Relaxed surfaces of ZnFe2O4 (Imma)

Miller indices refer to the conventional cell with roughly a = 6.0 Å, b = 6.0 Å, c = 8.4 Å. A slab's termination, or an adsorbate's site, needn't be the most stable one. Unless it was free, the lattice is the bulk crystal's, which may come from another functional.

A (110) slab (16 Fe, 32 O and 8 Zn atoms), relaxed in r2SCAN+U with the first 26 atoms held:
56
Lattice="8.3941 0 0 0 8.4537 0 0 0 22.534" pbc="T T F"
O 8.316 2.101 8.911
O 6.306 4.118 8.942
O 4.119 6.328 8.911
O 2.109 8.345 8.942
Zn 4.179 0 8.971
O 6.248 0.109 9
O 4.238 2.126 9.031
Fe 6.277 2.113 8.971
Zn 8.376 4.227 8.971
O 2.051 4.336 9
Fe 2.08 6.34 8.971
O 0.041 6.353 9.031
Fe 1.026 1.007 10.02
Fe 5.223 5.234 10.02
O 4.198 0.109 11.041
O 6.208 2.126 11.01
O 0.001 4.336 11.041
O 2.011 6.353 11.01
Zn 6.268 0 11.07
O 2.13 2.101 11.129
Fe 4.169 2.113 11.07
O 4.14 4.118 11.099
Zn 2.071 4.227 11.07
O 6.327 6.328 11.129
Fe 8.366 6.34 11.07
O 8.337 8.345 11.099
Fe 1.754 4.657 6.432
O 3.726 4.465 6.63
O 0.043 4.093 6.675
O 0.05 0.132 6.803
O 1.928 2.27 6.83
Zn 2.036 0.092 6.896
Zn 6.408 4.322 6.896
O 6.185 6.236 6.871
O 3.929 8.202 6.853
Fe 8.337 2.031 6.958
O 6.457 2.382 6.976
O 2.017 6.377 6.967
Fe 4.275 6.398 6.955
Fe 7.335 7.438 7.833
Fe 3.19 3.117 7.912
Fe 3.05 7.35 12.13
Fe 7.309 3.211 12.209
Zn 8.251 0.095 13.145
O 4.225 2.135 13.074
Fe 1.979 2.175 13.086
Zn 4.22 4.309 13.147
Fe 6.308 6.264 13.083
O 8.188 6.607 13.063
O 0.067 2.013 13.169
O 2.33 3.98 13.188
O 6.194 4.362 13.238
O 4.324 6.525 13.218
O 2.502 0.235 13.405
O 6.219 8.326 13.363
Fe 4.498 0.41 13.602

A (110) slab with H added as an adsorbate (16 Fe, 1 H, 32 O and 8 Zn atoms, net moment 1 μB), relaxed in r2SCAN+U with the first 15 atoms held:
57
Lattice="8.3941 0 0 0 8.4537 0 0 0 22.534" pbc="T T F"
Fe 1.754 4.657 6.432
O 3.726 4.465 6.63
O 0.043 4.093 6.675
O 0.05 0.132 6.803
O 1.928 2.27 6.83
Zn 2.036 0.092 6.896
Zn 6.408 4.322 6.896
O 6.185 6.236 6.871
O 3.929 8.202 6.853
Fe 8.337 2.031 6.958
O 6.457 2.382 6.976
O 2.017 6.377 6.967
Fe 4.275 6.398 6.955
Fe 7.335 7.438 7.833
Fe 3.19 3.117 7.912
Zn 4.178 0.05 8.796
O 1.987 4.339 8.806
O 6.216 0.132 8.906
Fe 6.283 2.164 8.917
O 4.087 6.359 8.934
O 8.316 2.125 8.96
O 6.301 4.173 8.997
O 0.004 6.358 8.973
Fe 1.994 6.385 8.977
O 2.124 8.385 9.043
O 4.261 2.082 9.075
Zn 8.354 4.24 9.098
Fe 5.19 5.289 10.027
Fe 1.019 1.039 10.078
Zn 6.319 8.445 10.887
O 6.236 2.125 11.046
O 2.037 6.279 10.98
O 2.174 2.101 11.143
Fe 4.227 2.221 11.087
O 4.105 4.16 11.067
Fe 8.334 6.344 11.115
O 6.238 6.402 11.149
O 0.004 4.306 11.164
O 8.32 8.396 11.178
Zn 2.027 4.273 11.306
O 4.32 0.139 11.389
Fe 3.01 7.3 12.159
Fe 7.297 3.202 12.268
Fe 1.997 2.135 13.116
O 4.231 2.242 13.127
Fe 6.196 6.283 13.078
Zn 8.144 0.164 13.205
O 0.078 2.039 13.244
Zn 4.195 4.317 13.209
O 4.241 6.392 13.233
O 2.27 3.981 13.299
O 6.218 4.398 13.267
O 8.267 6.607 13.307
O 2.523 0.222 13.433
Fe 4.549 0.464 13.416
O 6.236 8.205 13.594
H 0.482 6.021 13.775

A (110) slab with H added as an adsorbate (16 Fe, 1 H, 32 O and 8 Zn atoms, net moment 1 μB), relaxed in r2SCAN+U with the first 15 atoms held:
57
Lattice="8.3941 0 0 0 8.4537 0 0 0 22.534" pbc="T T F"
Fe 1.754 4.657 6.432
O 3.726 4.465 6.63
O 0.043 4.093 6.675
O 0.05 0.132 6.803
O 1.928 2.27 6.83
Zn 2.036 0.092 6.896
Zn 6.408 4.322 6.896
O 6.185 6.236 6.871
O 3.929 8.202 6.853
Fe 8.337 2.031 6.958
O 6.457 2.382 6.976
O 2.017 6.377 6.967
Fe 4.275 6.398 6.955
Fe 7.335 7.438 7.833
Fe 3.19 3.117 7.912
Zn 4.168 0.041 8.844
O 1.975 4.342 8.824
O 6.243 0.144 8.861
Fe 6.253 2.162 8.903
O 8.303 2.154 8.943
O 4.07 6.304 8.939
O 6.31 4.172 9
Fe 2.001 6.383 8.954
O 2.088 8.368 8.99
O 4.271 2.11 9.052
Zn 8.348 4.23 9.104
O 8.368 6.351 9.062
Fe 1.023 1.058 10.006
Fe 5.194 5.259 10.043
Zn 6.317 8.446 10.848
O 4.279 0.097 10.987
O 1.943 6.316 10.994
O 8.321 8.391 11.05
O 2.148 2.116 11.096
Fe 4.235 2.109 11.142
O 6.246 2.096 11.07
O 4.122 4.106 11.067
O 6.277 6.397 11.146
Zn 2.063 4.287 11.248
O 8.382 4.342 11.191
Fe 8.312 6.345 11.164
Fe 3.145 7.384 11.986
Fe 7.299 3.171 12.288
Zn 0.243 0.053 13.071
O 4.117 2.052 13.132
Fe 2.001 2.188 13.056
O 4.242 6.404 13.106
O 8.033 6.723 13.108
O 0.067 1.972 13.224
O 2.291 3.997 13.245
Zn 4.198 4.26 13.169
Fe 6.184 6.255 13.17
O 2.285 0.128 13.303
O 6.176 4.349 13.278
Fe 4.185 0.334 13.97
O 5.841 7.905 14.434
H 6.555 8.352 14.893

A (110) slab with H added as an adsorbate (16 Fe, 1 H, 32 O and 8 Zn atoms, net moment 1 μB), relaxed in r2SCAN+U with the first 15 atoms held:
57
Lattice="8.3941 0 0 0 8.4537 0 0 0 22.534" pbc="T T F"
Fe 1.754 4.657 6.432
O 3.726 4.465 6.63
O 0.043 4.093 6.675
O 0.05 0.132 6.803
O 1.928 2.27 6.83
Zn 2.036 0.092 6.896
Zn 6.408 4.322 6.896
O 6.185 6.236 6.871
O 3.929 8.202 6.853
Fe 8.337 2.031 6.958
O 6.457 2.382 6.976
O 2.017 6.377 6.967
Fe 4.275 6.398 6.955
Fe 7.335 7.438 7.833
Fe 3.19 3.117 7.912
Zn 4.197 0.082 8.771
O 6.223 0.123 8.903
O 8.323 2.145 8.936
O 1.996 4.346 8.856
O 4.092 6.361 8.949
O 4.285 2.083 8.994
Fe 6.267 2.176 8.953
O 6.302 4.187 8.998
O 0.007 6.378 9.048
Fe 2.024 6.417 8.965
O 2.146 8.393 9.028
Zn 8.335 4.252 9.074
Fe 1.001 1.037 10.04
Fe 5.208 5.293 10.052
Zn 6.318 0.009 10.893
O 6.342 2.11 11.046
Zn 2.077 4.202 11.047
O 1.983 6.308 10.997
O 2.094 2.099 11.145
Fe 4.222 2.179 11.089
O 4.102 4.178 11.083
O 0.039 4.347 11.139
O 6.319 6.395 11.144
O 8.322 8.387 11.114
Fe 8.371 6.362 11.183
O 4.356 0.127 11.468
Fe 3.066 7.234 12.202
Fe 7.37 3.176 12.253
Fe 2.016 2.013 13.069
Fe 6.27 6.268 13.132
O 8.206 6.606 13.114
Zn 8.103 0.104 13.217
O 2.176 4.042 13.221
Zn 4.273 4.275 13.157
O 6.295 4.356 13.249
O 4.283 6.274 13.225
O 0.117 1.98 13.273
O 2.539 0.148 13.433
Fe 4.551 0.543 13.45
O 4.048 2.311 13.362
H 1.502 4.62 13.606
O 6.177 8.215 13.708

A (110) slab with H added as an adsorbate (16 Fe, 1 H, 32 O and 8 Zn atoms, net moment 1 μB), relaxed in r2SCAN+U with the first 15 atoms held:
57
Lattice="8.3941 0 0 0 8.4537 0 0 0 22.534" pbc="T T F"
Fe 1.754 4.657 6.432
O 3.726 4.465 6.63
O 0.043 4.093 6.675
O 0.05 0.132 6.803
O 1.928 2.27 6.83
Zn 2.036 0.092 6.896
Zn 6.408 4.322 6.896
O 6.185 6.236 6.871
O 3.929 8.202 6.853
Fe 8.337 2.031 6.958
O 6.457 2.382 6.976
O 2.017 6.377 6.967
Fe 4.275 6.398 6.955
Fe 7.335 7.438 7.833
Fe 3.19 3.117 7.912
Zn 4.184 0.036 8.839
O 1.99 4.34 8.832
O 6.229 0.126 8.905
Fe 6.269 2.147 8.915
O 8.306 2.139 8.943
O 4.088 6.342 8.939
O 6.292 4.167 8.983
O 0.006 6.364 9.034
Fe 2.017 6.409 8.964
O 2.118 8.387 9.005
O 4.259 2.085 9.057
Zn 8.329 4.25 9.066
Fe 1 1.029 10.032
Fe 5.21 5.282 10.036
Zn 6.3 8.439 10.937
O 6.223 2.128 11.048
O 4.093 4.145 11.038
O 2.001 6.316 10.987
O 2.139 2.118 11.087
Fe 4.22 2.162 11.092
Zn 2.063 4.236 11.068
O 0.027 4.32 11.116
O 6.328 6.369 11.117
O 8.309 8.388 11.093
O 4.291 0.135 11.247
Fe 8.385 6.349 11.174
Fe 7.331 3.184 12.243
Fe 3.102 7.33 12.168
Fe 1.974 2.013 13.038
O 3.996 2.309 13.109
Zn 4.23 4.306 13.139
Fe 6.279 6.26 13.111
O 8.256 6.517 13.081
Zn 8.219 0.041 13.205
O 0.08 1.986 13.202
O 2.151 4.053 13.233
O 6.256 4.338 13.245
O 4.277 6.287 13.178
O 2.375 0.165 13.353
Fe 4.621 0.536 13.523
H 1.493 4.659 13.602
O 6.279 8.162 13.588

A (110) slab with H added as an adsorbate (16 Fe, 1 H, 32 O and 8 Zn atoms, net moment 1 μB), relaxed in r2SCAN+U with the first 15 atoms held:
57
Lattice="8.3941 0 0 0 8.4537 0 0 0 22.534" pbc="T T F"
Fe 1.754 4.657 6.432
O 3.726 4.465 6.63
O 0.043 4.093 6.675
O 0.05 0.132 6.803
O 1.928 2.27 6.83
Zn 2.036 0.092 6.896
Zn 6.408 4.322 6.896
O 6.185 6.236 6.871
O 3.929 8.202 6.853
Fe 8.337 2.031 6.958
O 6.457 2.382 6.976
O 2.017 6.377 6.967
Fe 4.275 6.398 6.955
Fe 7.335 7.438 7.833
Fe 3.19 3.117 7.912
Zn 4.184 0.034 8.838
O 1.989 4.338 8.834
O 6.226 0.124 8.908
Fe 6.265 2.144 8.914
O 8.301 2.138 8.942
O 4.084 6.341 8.938
O 6.284 4.164 8.98
O 0.003 6.36 9.029
Fe 2.014 6.409 8.962
O 2.118 8.385 9.004
O 4.254 2.083 9.058
Zn 8.323 4.248 9.061
Fe 0.995 1.026 10.029
Fe 5.203 5.278 10.035
Zn 6.296 8.441 10.947
O 6.21 2.125 11.048
O 4.088 4.142 11.043
O 1.992 6.31 10.983
O 2.131 2.122 11.08
Fe 4.209 2.161 11.091
Zn 2.054 4.234 11.06
O 0.013 4.318 11.11
O 6.318 6.368 11.112
O 8.305 8.383 11.087
Fe 8.375 6.342 11.168
O 4.279 0.137 11.259
Fe 7.313 3.188 12.241
Fe 3.078 7.332 12.167
Fe 1.953 2.019 13.03
O 3.972 2.294 13.12
Zn 4.213 4.311 13.137
Fe 6.27 6.264 13.106
O 8.248 6.498 13.076
Zn 8.255 0.029 13.2
O 0.062 1.999 13.195
O 2.143 4.064 13.21
O 6.232 4.341 13.244
O 4.266 6.307 13.184
O 2.282 0.152 13.316
Fe 4.627 0.534 13.502
H 1.47 4.682 13.53
O 6.29 8.171 13.555

A (110) slab with H added as an adsorbate (16 Fe, 1 H, 32 O and 8 Zn atoms, net moment 1 μB), relaxed in r2SCAN+U with the first 15 atoms held:
57
Lattice="8.3941 0 0 0 8.4537 0 0 0 22.534" pbc="T T F"
Fe 1.754 4.657 6.432
O 3.726 4.465 6.63
O 0.043 4.093 6.675
O 0.05 0.132 6.803
O 1.928 2.27 6.83
Zn 2.036 0.092 6.896
Zn 6.408 4.322 6.896
O 6.185 6.236 6.871
O 3.929 8.202 6.853
Fe 8.337 2.031 6.958
O 6.457 2.382 6.976
O 2.017 6.377 6.967
Fe 4.275 6.398 6.955
Fe 7.335 7.438 7.833
Fe 3.19 3.117 7.912
Zn 4.176 0.04 8.839
O 1.987 4.355 8.794
O 6.224 0.118 8.903
Fe 6.258 2.149 8.918
O 8.301 2.112 8.949
O 4.093 6.341 8.94
O 6.296 4.166 8.982
Zn 8.36 4.2 9.046
O 0.006 6.359 9.021
Fe 2.052 6.393 8.968
O 2.114 8.381 9.012
O 4.254 2.079 9.054
Fe 5.201 5.267 10.037
Fe 1.003 1.021 10.058
Zn 6.3 0 10.924
O 6.195 2.118 11.041
O 4.092 4.151 11.046
O 1.991 6.348 10.997
Fe 8.359 6.343 11.037
O 2.126 2.138 11.071
Fe 4.165 2.179 11.095
O 8.384 4.343 11.078
O 6.318 6.372 11.122
O 8.297 8.341 11.108
Zn 2.033 4.299 11.247
O 4.286 0.138 11.275
Fe 7.274 3.224 12.221
Fe 3.038 7.429 12.217
Fe 1.929 2.165 13.067
O 4.014 2.198 13.128
Fe 6.176 6.231 13.09
O 8.316 6.324 13.085
Zn 0.023 0.048 13.191
O 0.01 2.082 13.153
O 2.166 4.049 13.229
Zn 4.106 4.318 13.194
O 6.14 4.343 13.247
O 4.254 6.397 13.206
O 2.022 0.176 13.255
Fe 4.975 0.649 13.439
H 0.519 5.629 13.415
O 6.513 8.086 13.548

A (110) slab with H added as an adsorbate (16 Fe, 1 H, 32 O and 8 Zn atoms, net moment 1 μB), relaxed in r2SCAN+U with the first 15 atoms held:
57
Lattice="8.3941 0 0 0 8.4537 0 0 0 22.534" pbc="T T F"
Fe 1.754 4.657 6.432
O 3.726 4.465 6.63
O 0.043 4.093 6.675
O 0.05 0.132 6.803
O 1.928 2.27 6.83
Zn 2.036 0.092 6.896
Zn 6.408 4.322 6.896
O 6.185 6.236 6.871
O 3.929 8.202 6.853
Fe 8.337 2.031 6.958
O 6.457 2.382 6.976
O 2.017 6.377 6.967
Fe 4.275 6.398 6.955
Fe 7.335 7.438 7.833
Fe 3.19 3.117 7.912
Zn 4.191 0.041 8.815
O 1.997 4.346 8.826
O 6.221 0.126 8.907
O 8.3 2.133 8.942
Fe 6.269 2.151 8.921
O 4.09 6.351 8.939
O 6.278 4.167 8.98
Zn 8.327 4.251 9.039
O 0.013 6.364 9.02
Fe 2.024 6.418 8.975
O 2.13 8.394 9.007
O 4.252 2.08 9.062
Fe 0.994 1.024 10.036
Fe 5.2 5.283 10.04
Zn 6.307 8.438 10.936
O 2.021 6.337 10.996
O 2.129 2.133 11.074
O 6.197 2.126 11.052
Fe 4.187 2.168 11.083
O 4.086 4.145 11.051
O 0.018 4.317 11.069
Zn 2.054 4.253 11.057
O 6.314 6.373 11.112
O 8.303 8.372 11.082
Fe 8.383 6.334 11.159
O 4.299 0.162 11.341
Fe 7.313 3.213 12.223
Fe 3.082 7.376 12.229
Fe 1.923 2.034 13.027
Zn 4.188 4.338 13.143
Fe 6.285 6.25 13.108
O 8.261 6.387 13.055
O 0.042 2.049 13.172
O 3.934 2.287 13.151
O 2.14 4.086 13.21
O 6.198 4.329 13.236
O 4.283 6.338 13.21
Zn 8.385 8.418 13.201
O 2.052 0.132 13.26
Fe 4.927 0.724 13.467
H 1.46 4.708 13.514
O 6.431 8.153 13.592
